Relaxed structures from a DFT study of In(acac)3 adsorbed on bare wurtzite ZnO(10-10)

They can include metastable forms and reference structures, such as a clean host or a free molecule. Learned potentials proposed many of the starting structures, and made any amorphous part.

A slab (C15H21InO94Zn88), relaxed in r2SCAN+rVV10 with the first 88 atoms held:
219
Lattice="14.2002 0 0 -4.99 12.9838 0 0 0 33" pbc="T T F"
O 3.46 1.016 5
O 9.461 2.196 5
O 1.262 3.377 5
O 7.263 4.557 5
O -0.936 5.737 5
O 5.065 6.918 5
O 11.066 8.098 5
O 2.867 9.278 5
O 8.868 10.459 5
O 0.668 11.639 5
O 6.67 12.819 5
Zn 12.986 1.065 5.344
Zn 4.787 2.246 5.344
Zn 10.788 3.426 5.344
Zn 2.588 4.606 5.344
Zn 8.589 5.787 5.344
Zn 0.39 6.967 5.344
Zn 6.391 8.148 5.344
Zn -1.808 9.328 5.344
Zn 4.193 10.508 5.344
Zn -4.006 11.688 5.344
Zn 1.995 12.869 5.344
Zn 10.117 0.603 5.815
Zn 1.917 1.783 5.815
Zn 7.918 2.964 5.815
Zn -0.281 4.144 5.815
Zn 5.72 5.324 5.815
Zn -2.479 6.505 5.815
Zn 3.522 7.685 5.815
Zn 9.523 8.865 5.815
Zn 1.324 10.046 5.815
Zn 7.325 11.226 5.815
Zn -0.875 12.406 5.815
O 0.483 0.443 5.964
O 6.484 1.623 5.964
O 12.485 2.803 5.964
O 4.286 3.984 5.964
O 10.287 5.164 5.964
O 2.088 6.344 5.964
O 8.089 7.525 5.964
O -0.11 8.705 5.964
O 5.891 9.885 5.964
O -2.308 11.066 5.964
O 3.693 12.246 5.964
O 10.58 1.04 7.765
O 2.381 2.22 7.765
O 8.382 3.401 7.765
O 0.182 4.581 7.765
O 6.184 5.761 7.765
O -2.016 6.942 7.765
O 3.985 8.122 7.765
O 9.986 9.303 7.765
O 1.787 10.483 7.765
O 7.788 11.663 7.765
O -0.411 12.844 7.765
Zn 0.013 0.011 7.878
Zn 6.014 1.191 7.878
Zn 12.015 2.372 7.878
Zn 3.816 3.552 7.878
Zn 9.817 4.732 7.878
Zn 1.617 5.912 7.878
Zn 7.619 7.093 7.878
Zn -0.581 8.273 7.878
Zn 5.42 9.454 7.878
Zn -2.779 10.634 7.878
Zn 3.222 11.814 7.878
Zn 3.03 0.621 8.675
Zn 9.03 1.801 8.675
Zn 0.831 2.982 8.675
Zn 6.832 4.162 8.675
Zn -1.367 5.343 8.675
Zn 4.634 6.523 8.675
Zn 10.635 7.703 8.675
Zn 2.436 8.883 8.675
Zn 8.437 10.064 8.675
Zn 0.238 11.244 8.675
Zn 6.239 12.425 8.675
O 7.588 0.453 8.758
O -0.611 1.634 8.758
O 5.39 2.814 8.758
O 11.391 3.994 8.758
O 3.191 5.175 8.758
O 9.192 6.355 8.758
O 0.993 7.535 8.758
O 6.994 8.716 8.758
O -1.205 9.896 8.758
O 4.796 11.076 8.758
O -3.403 12.257 8.758
O 7.307 4.592 10.545
O 5.089 6.998 10.516
Zn 7.121 0.027 10.649
O 3.468 1.03 10.571
Zn 13.116 1.217 10.636
O 9.454 2.238 10.582
Zn 4.94 2.329 10.596
O 1.28 3.378 10.557
Zn 10.926 3.567 10.643
Zn 2.663 4.764 10.583
O -0.883 5.737 10.57
Zn 8.739 5.942 10.64
O -3.087 8.117 10.558
Zn 6.534 8.325 10.646
O 2.889 9.295 10.568
Zn -1.627 9.454 10.647
O 8.891 10.492 10.559
Zn 4.325 10.65 10.648
O 0.688 11.66 10.582
Zn -3.849 11.824 10.642
O 6.671 12.86 10.562
Zn 0.562 7.09 10.662
O 4.318 4.032 11.32
Zn 10.091 0.612 11.448
Zn 5.738 5.393 11.393
Zn -2.458 6.492 11.432
Zn 9.541 8.875 11.425
Zn 7.326 11.248 11.442
O 0.447 0.424 11.538
Zn 1.872 1.748 11.473
Zn 7.881 2.995 11.483
Zn -0.254 4.116 11.502
O 8.097 7.555 11.536
Zn 3.53 7.663 11.47
Zn 1.337 10.041 11.479
O -2.298 11.051 11.54
Zn -0.888 12.413 11.49
O 6.467 1.629 11.589
O 12.474 2.812 11.559
O 10.285 5.174 11.558
O 2.098 6.309 11.62
O -0.088 8.687 11.58
O 5.884 9.919 11.573
O 3.671 12.25 11.586
Zn 3.755 3.596 13.065
O 6.132 5.819 13.239
O 2.37 2.249 13.325
O 3.988 8.058 13.332
O 9.994 9.299 13.347
O 10.565 1.049 13.371
O 8.296 3.426 13.42
O 0.238 4.554 13.39
O -2.002 6.929 13.357
O 1.792 10.442 13.416
O 7.789 11.691 13.357
O -0.426 12.853 13.397
Zn 0.034 0.061 13.5
Zn 5.982 1.221 13.52
Zn 12.056 2.365 13.504
Zn 9.799 4.726 13.484
Zn 7.584 7.115 13.459
Zn -0.521 8.238 13.532
Zn 5.376 9.434 13.504
Zn -2.749 10.636 13.479
Zn 3.193 11.827 13.536
Zn 1.717 5.85 13.577
Zn -1.492 5.17 13.915
Zn 10.482 7.546 13.928
Zn 8.289 9.938 13.933
Zn 6.074 12.272 13.949
Zn 8.87 1.687 13.968
Zn 0.083 11.11 13.984
Zn 2.349 8.701 14.059
Zn 2.902 0.58 14.185
O 5.232 2.904 14.187
Zn 6.696 4.204 14.161
O -0.605 1.643 14.349
Zn 0.798 2.894 14.315
O 11.349 3.967 14.299
O 9.134 6.334 14.301
O 6.96 8.716 14.318
O -1.218 9.841 14.324
O -3.411 12.233 14.262
O 7.529 0.464 14.362
O 3.327 4.982 14.396
Zn 4.637 6.462 14.354
O 1.014 7.442 14.376
O 4.748 11.051 14.355
O 5.919 5.172 15.828
In 4.082 3.506 15.891
O 3.363 1.398 16.035
H -0.477 5.551 16.048
O 4.3 7.492 16.029
O 1.678 3.574 16.09
H -0.87 3.794 16.108
H 8.621 5.331 16.29
H -2.708 12.015 16.308
C -0.397 4.624 16.637
C 6.623 5.786 16.736
H 5.115 9.917 16.66
H 7.836 0.558 16.843
O 5.859 2.521 16.846
C 3.698 0.504 16.936
C 1.065 4.383 16.874
C 5.178 7.82 16.879
C 7.913 5.139 17.11
H 7.762 4.063 17.202
C -2.337 12.467 17.236
C 6.266 7.01 17.277
C 5.989 1.382 17.358
C 4.931 0.455 17.548
C 5.026 9.188 17.475
H -0.931 4.803 17.569
H -3.196 12.98 17.679
C 7.374 0.965 17.752
O 3.915 4.329 17.814
C 1.659 5.085 17.925
H 4.018 9.293 17.883
H -1.976 11.702 17.919
H 8.333 5.548 18.027
H 6.944 7.43 18.008
H 7.957 1.824 18.081
H 5.763 9.404 18.247
H 0.137 12.588 18.187
C 2.99 5.031 18.34
H 7.376 0.189 18.515
H 1.005 5.739 18.486
H 4.272 6.451 19.248
C 3.421 5.829 19.534
H 2.622 6.448 19.936
H 3.776 5.144 20.307

A slab (C15H21InO94Zn88), relaxed in r2SCAN+rVV10 with the first 88 atoms held:
219
Lattice="14.2002 0 0 -4.99 12.9838 0 0 0 33" pbc="T T F"
O 3.46 1.016 5
O 9.461 2.196 5
O 1.262 3.377 5
O 7.263 4.557 5
O -0.936 5.737 5
O 5.065 6.918 5
O 11.066 8.098 5
O 2.867 9.278 5
O 8.868 10.459 5
O 0.668 11.639 5
O 6.67 12.819 5
Zn 12.986 1.065 5.344
Zn 4.787 2.246 5.344
Zn 10.788 3.426 5.344
Zn 2.588 4.606 5.344
Zn 8.589 5.787 5.344
Zn 0.39 6.967 5.344
Zn 6.391 8.148 5.344
Zn -1.808 9.328 5.344
Zn 4.193 10.508 5.344
Zn -4.006 11.688 5.344
Zn 1.995 12.869 5.344
Zn 10.117 0.603 5.815
Zn 1.917 1.783 5.815
Zn 7.918 2.964 5.815
Zn -0.281 4.144 5.815
Zn 5.72 5.324 5.815
Zn -2.479 6.505 5.815
Zn 3.522 7.685 5.815
Zn 9.523 8.865 5.815
Zn 1.324 10.046 5.815
Zn 7.325 11.226 5.815
Zn -0.875 12.406 5.815
O 0.483 0.443 5.964
O 6.484 1.623 5.964
O 12.485 2.803 5.964
O 4.286 3.984 5.964
O 10.287 5.164 5.964
O 2.088 6.344 5.964
O 8.089 7.525 5.964
O -0.11 8.705 5.964
O 5.891 9.885 5.964
O -2.308 11.066 5.964
O 3.693 12.246 5.964
O 10.58 1.04 7.765
O 2.381 2.22 7.765
O 8.382 3.401 7.765
O 0.182 4.581 7.765
O 6.184 5.761 7.765
O -2.016 6.942 7.765
O 3.985 8.122 7.765
O 9.986 9.303 7.765
O 1.787 10.483 7.765
O 7.788 11.663 7.765
O -0.411 12.844 7.765
Zn 0.013 0.011 7.878
Zn 6.014 1.191 7.878
Zn 12.015 2.372 7.878
Zn 3.816 3.552 7.878
Zn 9.817 4.732 7.878
Zn 1.617 5.912 7.878
Zn 7.619 7.093 7.878
Zn -0.581 8.273 7.878
Zn 5.42 9.454 7.878
Zn -2.779 10.634 7.878
Zn 3.222 11.814 7.878
Zn 3.03 0.621 8.675
Zn 9.03 1.801 8.675
Zn 0.831 2.982 8.675
Zn 6.832 4.162 8.675
Zn -1.367 5.343 8.675
Zn 4.634 6.523 8.675
Zn 10.635 7.703 8.675
Zn 2.436 8.883 8.675
Zn 8.437 10.064 8.675
Zn 0.238 11.244 8.675
Zn 6.239 12.425 8.675
O 7.588 0.453 8.758
O -0.611 1.634 8.758
O 5.39 2.814 8.758
O 11.391 3.994 8.758
O 3.191 5.175 8.758
O 9.192 6.355 8.758
O 0.993 7.535 8.758
O 6.994 8.716 8.758
O -1.205 9.896 8.758
O 4.796 11.076 8.758
O -3.403 12.257 8.758
O 1.304 3.406 10.536
Zn 7.103 0.03 10.634
O 3.478 1.05 10.554
Zn 13.104 1.182 10.611
O 9.487 2.215 10.563
Zn 4.92 2.39 10.638
Zn 10.92 3.564 10.623
O 7.305 4.563 10.571
Zn 2.74 4.747 10.641
O -0.896 5.761 10.559
Zn 8.73 5.928 10.634
O 5.101 6.95 10.557
Zn 0.545 7.111 10.643
O -3.104 8.126 10.566
Zn 6.551 8.295 10.643
O 2.883 9.309 10.564
Zn -1.646 9.467 10.637
O 8.873 10.493 10.572
Zn 4.341 10.65 10.64
O 0.655 11.68 10.578
Zn -3.867 11.828 10.636
O 6.662 12.844 10.563
Zn 1.894 1.775 11.445
Zn -0.251 4.132 11.441
Zn 5.737 5.331 11.432
Zn -2.458 6.507 11.444
Zn 3.531 7.694 11.438
Zn 9.517 8.872 11.439
Zn 1.315 10.067 11.446
O 0.447 0.446 11.535
Zn 10.082 0.59 11.491
O 12.495 2.808 11.505
Zn 7.925 2.929 11.476
O 10.296 5.179 11.53
O -2.301 11.072 11.518
Zn 7.297 11.245 11.478
O 3.66 12.241 11.53
Zn -0.901 12.454 11.511
O 6.463 1.628 11.56
O 4.301 4.005 11.553
O 2.099 6.354 11.557
O 8.094 7.523 11.567
O -0.104 8.705 11.571
O 5.886 9.883 11.552
O 2.351 2.222 13.286
O 0.196 4.542 13.328
O 10.56 1.026 13.358
Zn 11.971 2.372 13.352
O 8.387 3.386 13.383
Zn 9.811 4.742 13.432
O 6.186 5.776 13.36
O -1.998 6.913 13.377
O 3.998 8.119 13.359
O 9.998 9.3 13.355
O 1.786 10.508 13.366
Zn -2.742 10.644 13.436
O 7.767 11.699 13.375
O -0.453 12.887 13.433
Zn -4.934 12.973 13.445
Zn 6.039 1.192 13.503
Zn 3.799 3.527 13.463
Zn 1.608 5.904 13.482
Zn 7.631 7.115 13.519
Zn -0.566 8.269 13.517
Zn 5.449 9.469 13.498
Zn 3.246 11.87 13.472
Zn 6.681 4.024 13.937
Zn 4.46 6.36 13.947
Zn 2.292 8.76 13.945
Zn -1.475 5.162 13.98
Zn 10.498 7.561 13.951
Zn 8.32 9.983 13.997
Zn 0.077 11.135 13.965
Zn 0.849 2.926 14.24
O 11.355 3.948 14.25
O -3.398 12.224 14.233
Zn 6.144 12.343 14.217
O 7.593 0.469 14.322
Zn 2.898 0.595 14.272
O 13.529 1.617 14.322
Zn 8.98 1.749 14.264
O 5.356 2.799 14.332
O 3.147 5.122 14.327
O 9.182 6.316 14.339
O 0.989 7.504 14.344
O 7.005 8.722 14.335
O -1.227 9.87 14.329
O 4.773 11.059 14.287
O 2.245 1.608 15.938
O 0.263 3.478 16.103
H 9.683 4.984 16.128
H -3.437 10.673 16.059
O 11.258 0.357 16.164
H 4.256 11.736 16.195
H 4.892 2.175 16.341
In 13.166 1.56 16.359
O 8.811 12.482 16.448
C 10.061 0.691 16.512
C 9.618 2.026 16.54
H 0.714 6.088 16.576
H 9.248 9.97 16.657
H 8.582 2.172 16.83
C 2.851 2.318 16.8
C 10.487 3.139 16.811
O 11.734 3.063 16.933
C 1.079 4.044 16.946
C 10.107 10.588 16.933
C 4.151 12.569 16.898
H 3.116 12.899 16.943
C 9.856 4.466 17.081
C 4.237 1.915 17.186
H 4.277 0.832 17.324
C 2.283 3.489 17.347
C -4.565 11.969 17.266
C 0.649 5.39 17.422
H 8.892 4.365 17.581
H 10.53 5.079 17.677
H -0.398 5.344 17.731
H -3.553 10.114 17.75
H 4.476 12.219 17.884
H 2.882 4.054 18.047
H 4.588 2.422 18.084
H 1.268 5.768 18.233
O -0.359 1.642 18.352
C -4.087 12.601 18.428
C 0.493 0.86 18.906
H -3.373 12.055 19.028
H 1.488 2.355 20.031
C 1.043 1.374 20.204
H 1.782 0.704 20.639
H 0.219 1.514 20.908

A slab (C15H21InO94Zn88), relaxed in r2SCAN+rVV10 with the first 88 atoms held:
219
Lattice="14.2002 0 0 -4.99 12.9838 0 0 0 33" pbc="T T F"
O 3.46 1.016 5
O 9.461 2.196 5
O 1.262 3.377 5
O 7.263 4.557 5
O -0.936 5.737 5
O 5.065 6.918 5
O 11.066 8.098 5
O 2.867 9.278 5
O 8.868 10.459 5
O 0.668 11.639 5
O 6.67 12.819 5
Zn 12.986 1.065 5.344
Zn 4.787 2.246 5.344
Zn 10.788 3.426 5.344
Zn 2.588 4.606 5.344
Zn 8.589 5.787 5.344
Zn 0.39 6.967 5.344
Zn 6.391 8.148 5.344
Zn -1.808 9.328 5.344
Zn 4.193 10.508 5.344
Zn -4.006 11.688 5.344
Zn 1.995 12.869 5.344
Zn 10.117 0.603 5.815
Zn 1.917 1.783 5.815
Zn 7.918 2.964 5.815
Zn -0.281 4.144 5.815
Zn 5.72 5.324 5.815
Zn -2.479 6.505 5.815
Zn 3.522 7.685 5.815
Zn 9.523 8.865 5.815
Zn 1.324 10.046 5.815
Zn 7.325 11.226 5.815
Zn -0.875 12.406 5.815
O 0.483 0.443 5.964
O 6.484 1.623 5.964
O 12.485 2.803 5.964
O 4.286 3.984 5.964
O 10.287 5.164 5.964
O 2.088 6.344 5.964
O 8.089 7.525 5.964
O -0.11 8.705 5.964
O 5.891 9.885 5.964
O -2.308 11.066 5.964
O 3.693 12.246 5.964
O 10.58 1.04 7.765
O 2.381 2.22 7.765
O 8.382 3.401 7.765
O 0.182 4.581 7.765
O 6.184 5.761 7.765
O -2.016 6.942 7.765
O 3.985 8.122 7.765
O 9.986 9.303 7.765
O 1.787 10.483 7.765
O 7.788 11.663 7.765
O -0.411 12.844 7.765
Zn 0.013 0.011 7.878
Zn 6.014 1.191 7.878
Zn 12.015 2.372 7.878
Zn 3.816 3.552 7.878
Zn 9.817 4.732 7.878
Zn 1.617 5.912 7.878
Zn 7.619 7.093 7.878
Zn -0.581 8.273 7.878
Zn 5.42 9.454 7.878
Zn -2.779 10.634 7.878
Zn 3.222 11.814 7.878
Zn 3.03 0.621 8.675
Zn 9.03 1.801 8.675
Zn 0.831 2.982 8.675
Zn 6.832 4.162 8.675
Zn -1.367 5.343 8.675
Zn 4.634 6.523 8.675
Zn 10.635 7.703 8.675
Zn 2.436 8.883 8.675
Zn 8.437 10.064 8.675
Zn 0.238 11.244 8.675
Zn 6.239 12.425 8.675
O 7.588 0.453 8.758
O -0.611 1.634 8.758
O 5.39 2.814 8.758
O 11.391 3.994 8.758
O 3.191 5.175 8.758
O 9.192 6.355 8.758
O 0.993 7.535 8.758
O 6.994 8.716 8.758
O -1.205 9.896 8.758
O 4.796 11.076 8.758
O -3.403 12.257 8.758
O 0.696 11.682 10.538
Zn 7.133 0.023 10.644
O 3.507 1.034 10.557
O 9.503 2.223 10.561
Zn 4.94 2.386 10.641
O 1.293 3.395 10.562
Zn 10.956 3.566 10.648
O 7.285 4.573 10.565
Zn 2.727 4.763 10.641
O -0.928 5.778 10.568
Zn 8.745 5.905 10.637
O 5.045 6.965 10.577
O 11.072 8.116 10.553
Zn 6.503 8.297 10.631
O 2.874 9.318 10.555
Zn -1.673 9.434 10.591
O 8.893 10.462 10.569
Zn 4.323 10.654 10.64
Zn -3.9 11.835 10.602
O 6.728 12.824 10.574
Zn 13.152 1.197 10.653
Zn 0.519 7.128 10.652
Zn 10.143 0.603 11.435
Zn 1.938 1.761 11.431
Zn 7.92 2.948 11.44
Zn -0.28 4.155 11.425
Zn 5.718 5.349 11.43
Zn 1.284 10.054 11.444
O -2.281 11.104 11.402
O 4.289 4 11.535
O 2.074 6.362 11.55
Zn -2.494 6.531 11.488
O 8.041 7.495 11.517
Zn 3.482 7.732 11.502
Zn 9.479 8.808 11.453
Zn 7.344 11.199 11.49
Zn -0.821 12.429 11.512
O 0.498 0.423 11.598
O 6.481 1.621 11.571
O 12.504 2.796 11.57
O 10.298 5.161 11.556
O -0.162 8.719 11.576
O 5.877 9.899 11.559
O 3.71 12.27 11.55
Zn -2.78 10.56 13.156
O 2.381 2.203 13.324
O 0.186 4.6 13.341
O 10.017 9.218 13.31
O 1.735 10.497 13.273
O 10.607 1.036 13.363
O 8.389 3.376 13.359
O 6.169 5.773 13.358
O -2.015 6.994 13.383
O 3.935 8.16 13.427
O 7.853 11.64 13.409
O -0.426 12.79 13.41
Zn 5.99 1.16 13.516
Zn 12.056 2.367 13.526
Zn 3.811 3.569 13.452
Zn 9.831 4.729 13.498
Zn 1.601 5.984 13.492
Zn 7.637 7.117 13.462
Zn -0.604 8.389 13.52
Zn 5.435 9.453 13.494
Zn 3.199 11.781 13.464
Zn -4.91 12.978 13.533
Zn 8.876 1.618 13.945
Zn 0.696 2.868 13.926
Zn 6.679 4.016 13.932
Zn -1.508 5.248 13.943
Zn 4.459 6.398 13.945
Zn 6.129 12.269 13.946
Zn 2.993 0.596 14.182
Zn 2.297 8.859 14.246
Zn 8.446 9.956 14.171
O 7.551 0.396 14.33
O -0.58 1.588 14.347
O 5.343 2.79 14.309
O 11.4 3.98 14.324
O 3.137 5.152 14.303
O 9.145 6.312 14.289
O 0.915 7.556 14.302
Zn 10.55 7.569 14.259
O 7.016 8.738 14.282
O 4.776 11.067 14.312
O -3.322 12.08 14.315
O -1.356 10.027 14.371
Zn 0.283 11.157 14.367
O 1.76 9.971 15.845
H 2.644 3.217 15.902
In -2.435 11.122 16.016
H -0.275 7.253 16.135
O 9.775 9.924 16.098
O 2.662 0.682 16.181
H 7.628 8.383 16.184
O -0.27 11.798 16.231
H 0.894 3.168 16.31
H 4.374 10.418 16.369
C 10.828 7.829 16.521
C 9.716 8.711 16.511
C 1.908 2.908 16.645
H 10.59 6.794 16.742
C -2.026 8.207 16.832
C 2.33 10.554 16.813
C 1.967 1.435 16.934
H -1.425 6.13 16.939
C -0.995 7.131 16.963
C 8.387 8.203 16.957
O -1.646 9.383 17.044
H 8.418 7.144 17.202
H 3.732 9.013 17.233
C 3.706 10.104 17.184
C 0.47 12.152 17.239
H 4.845 1.171 17.528
C 1.713 11.607 17.517
H 2.072 3.487 17.556
H 8.105 8.78 17.843
H -0.429 7.277 17.884
C 1.266 0.954 18.047
O -3.151 11.621 17.959
C 4.932 0.255 18.119
H 4.051 10.526 18.127
H 2.258 12.03 18.349
H 3.93 0.002 18.468
C -3.761 12.612 18.482
H 0.704 1.678 18.621
H 5.583 0.432 18.971
H 8.835 11.581 19.408
C -4.567 12.267 19.702
H -0.012 0.157 20.181
H -3.934 11.732 20.411

A slab (C15H21InO94Zn88), relaxed in r2SCAN+rVV10 with the first 88 atoms held:
219
Lattice="14.2002 0 0 -4.99 12.9838 0 0 0 33" pbc="T T F"
O 3.46 1.016 5
O 9.461 2.196 5
O 1.262 3.377 5
O 7.263 4.557 5
O -0.936 5.737 5
O 5.065 6.918 5
O 11.066 8.098 5
O 2.867 9.278 5
O 8.868 10.459 5
O 0.668 11.639 5
O 6.67 12.819 5
Zn 12.986 1.065 5.344
Zn 4.787 2.246 5.344
Zn 10.788 3.426 5.344
Zn 2.588 4.606 5.344
Zn 8.589 5.787 5.344
Zn 0.39 6.967 5.344
Zn 6.391 8.148 5.344
Zn -1.808 9.328 5.344
Zn 4.193 10.508 5.344
Zn -4.006 11.688 5.344
Zn 1.995 12.869 5.344
Zn 10.117 0.603 5.815
Zn 1.917 1.783 5.815
Zn 7.918 2.964 5.815
Zn -0.281 4.144 5.815
Zn 5.72 5.324 5.815
Zn -2.479 6.505 5.815
Zn 3.522 7.685 5.815
Zn 9.523 8.865 5.815
Zn 1.324 10.046 5.815
Zn 7.325 11.226 5.815
Zn -0.875 12.406 5.815
O 0.483 0.443 5.964
O 6.484 1.623 5.964
O 12.485 2.803 5.964
O 4.286 3.984 5.964
O 10.287 5.164 5.964
O 2.088 6.344 5.964
O 8.089 7.525 5.964
O -0.11 8.705 5.964
O 5.891 9.885 5.964
O -2.308 11.066 5.964
O 3.693 12.246 5.964
O 10.58 1.04 7.765
O 2.381 2.22 7.765
O 8.382 3.401 7.765
O 0.182 4.581 7.765
O 6.184 5.761 7.765
O -2.016 6.942 7.765
O 3.985 8.122 7.765
O 9.986 9.303 7.765
O 1.787 10.483 7.765
O 7.788 11.663 7.765
O -0.411 12.844 7.765
Zn 0.013 0.011 7.878
Zn 6.014 1.191 7.878
Zn 12.015 2.372 7.878
Zn 3.816 3.552 7.878
Zn 9.817 4.732 7.878
Zn 1.617 5.912 7.878
Zn 7.619 7.093 7.878
Zn -0.581 8.273 7.878
Zn 5.42 9.454 7.878
Zn -2.779 10.634 7.878
Zn 3.222 11.814 7.878
Zn 3.03 0.621 8.675
Zn 9.03 1.801 8.675
Zn 0.831 2.982 8.675
Zn 6.832 4.162 8.675
Zn -1.367 5.343 8.675
Zn 4.634 6.523 8.675
Zn 10.635 7.703 8.675
Zn 2.436 8.883 8.675
Zn 8.437 10.064 8.675
Zn 0.238 11.244 8.675
Zn 6.239 12.425 8.675
O 7.588 0.453 8.758
O -0.611 1.634 8.758
O 5.39 2.814 8.758
O 11.391 3.994 8.758
O 3.191 5.175 8.758
O 9.192 6.355 8.758
O 0.993 7.535 8.758
O 6.994 8.716 8.758
O -1.205 9.896 8.758
O 4.796 11.076 8.758
O -3.403 12.257 8.758
O 9.499 2.231 10.54
Zn 7.125 0.011 10.62
O 3.458 1.04 10.56
Zn 13.102 1.212 10.637
Zn 4.899 2.373 10.608
O 1.295 3.396 10.564
Zn 10.938 3.571 10.647
O 7.308 4.577 10.555
Zn 2.727 4.745 10.63
O -0.896 5.748 10.571
Zn 8.75 5.919 10.643
O 5.107 6.933 10.571
Zn 0.53 7.112 10.637
O -3.103 8.122 10.56
Zn 6.547 8.293 10.643
O 2.887 9.313 10.564
Zn -1.655 9.469 10.643
O 8.878 10.48 10.568
Zn 4.351 10.648 10.636
O 0.667 11.674 10.568
Zn -3.872 11.827 10.64
O 6.671 12.851 10.564
Zn 5.753 5.306 11.449
Zn -2.466 6.505 11.441
Zn 3.532 7.694 11.427
Zn 9.528 8.867 11.444
Zn 1.31 10.061 11.45
O 0.445 0.435 11.54
Zn 10.096 0.637 11.485
O 6.473 1.641 11.481
Zn 1.883 1.759 11.477
Zn 7.941 2.952 11.46
O 4.298 3.989 11.531
Zn -0.269 4.117 11.471
O 2.096 6.36 11.535
Zn 7.314 11.248 11.455
O 3.692 12.25 11.518
Zn -0.919 12.409 11.467
O 12.48 2.811 11.57
O 10.3 5.176 11.57
O 8.093 7.521 11.559
O -0.108 8.706 11.568
O 5.892 9.887 11.565
O -2.329 11.053 11.551
Zn 6.072 1.127 13.335
O 2.362 2.188 13.349
O 8.395 3.351 13.325
O 10.561 1.055 13.361
Zn 3.763 3.535 13.387
O 0.199 4.575 13.383
O 6.192 5.698 13.386
Zn 1.606 5.942 13.448
O -2.006 6.96 13.362
O 3.99 8.117 13.358
O 9.998 9.288 13.363
O 1.79 10.505 13.356
O 7.776 11.68 13.377
Zn 3.253 11.852 13.444
O -0.443 12.875 13.351
Zn 0.016 0.061 13.487
Zn 12.019 2.359 13.519
Zn 9.811 4.692 13.503
Zn 7.616 7.081 13.485
Zn -0.571 8.311 13.523
Zn 5.43 9.469 13.511
Zn -2.757 10.647 13.505
Zn -1.511 5.207 13.942
Zn 4.498 6.373 13.93
Zn 2.288 8.768 13.95
Zn 8.293 9.935 13.949
Zn 10.466 7.53 13.953
Zn 0.123 11.189 14.048
Zn 6.067 12.32 13.991
Zn 6.8 4.037 14.138
Zn 2.924 0.511 14.213
O 7.572 0.45 14.239
Zn 0.769 2.904 14.182
O 3.159 5.136 14.242
Zn 8.942 1.742 14.325
O 5.327 2.724 14.274
O 11.38 3.98 14.346
O 9.147 6.297 14.335
O 0.982 7.516 14.345
O 6.978 8.681 14.319
O -1.194 9.915 14.342
O 4.756 11.054 14.339
O -3.449 12.23 14.297
O -0.612 1.653 14.354
O 7.23 3.463 16.049
H 2.826 11.394 16.023
O 3.203 1.412 16.141
O 9.707 1.906 16.12
H 1.004 0.101 16.214
In 5.227 2.312 16.305
O 5.67 0.199 16.378
H 1.581 6.013 16.35
H 7.229 6.183 16.366
H 1.217 10.721 16.395
C 2.07 1.914 16.539
H 12.124 2.78 16.606
C 1.823 3.284 16.608
C 2.831 4.299 16.724
O 4.073 4.086 16.752
C 7.937 4.246 16.827
C 2.049 11.309 16.794
C 1.028 0.925 16.934
C 10.041 2.857 16.869
H 0.827 3.582 16.92
H 0.043 1.375 17.023
C 2.368 5.689 17.034
H 3.207 6.379 16.973
C 1.577 12.688 17.136
C 9.229 3.971 17.221
C 7.275 5.521 17.241
C 11.426 2.772 17.449
H 6.253 5.319 17.567
H 2.476 10.792 17.652
H 1.336 0.508 17.899
H 9.697 4.715 17.852
H 11.54 1.813 17.957
H 7.826 6.042 18.021
H 11.659 3.585 18.135
H 1.966 5.711 18.052
C 7.126 0.344 18.256
O 5.806 2.329 18.328
C 6.722 1.561 18.799
H 2.915 12.792 18.78
H 7.801 3.032 19.877
C 7.35 2.056 20.067
H 8.106 1.376 20.453
H 6.571 2.201 20.818

The free adsorbate (C15H21InO6), relaxed in r2SCAN+rVV10:
43
C15H21InO6
In -0.108 -0.019 0.028
C -2.956 0.615 3.356
C -2.429 0.605 1.948
O -1.261 0.119 1.822
C -3.234 1.109 0.918
C -2.91 1.159 -0.445
C -3.911 1.729 -1.41
O -1.826 0.759 -0.976
H -2.953 -0.406 3.742
H -3.96 1.029 3.428
H -2.276 1.194 3.983
H -4.204 1.49 1.201
H -4.143 0.976 -2.165
H -4.828 2.055 -0.925
H -3.455 2.572 -1.934
C 2.058 3.836 0.261
C 1.594 2.524 -0.307
O 0.714 1.925 0.388
C 2.142 2.077 -1.516
C 1.823 0.891 -2.192
C 2.499 0.595 -3.501
O 0.993 0.007 -1.809
H 2.493 3.657 1.247
H 2.787 4.336 -0.372
H 1.193 4.485 0.41
H 2.878 2.717 -1.981
H 1.736 0.487 -4.275
H 3.208 1.366 -3.795
H 3.012 -0.366 -3.427
C 3.119 -2.405 1.9
C 1.849 -2.113 1.152
O 1.53 -0.883 1.104
C 1.132 -3.177 0.588
C -0.075 -3.091 -0.118
C -0.709 -4.353 -0.631
O -0.719 -2.027 -0.38
H 3.023 -2.027 2.919
H 3.36 -3.465 1.926
H 3.939 -1.855 1.434
H 1.546 -4.167 0.723
H -1.721 -4.429 -0.23
H -0.145 -5.245 -0.37
H -0.803 -4.284 -1.717
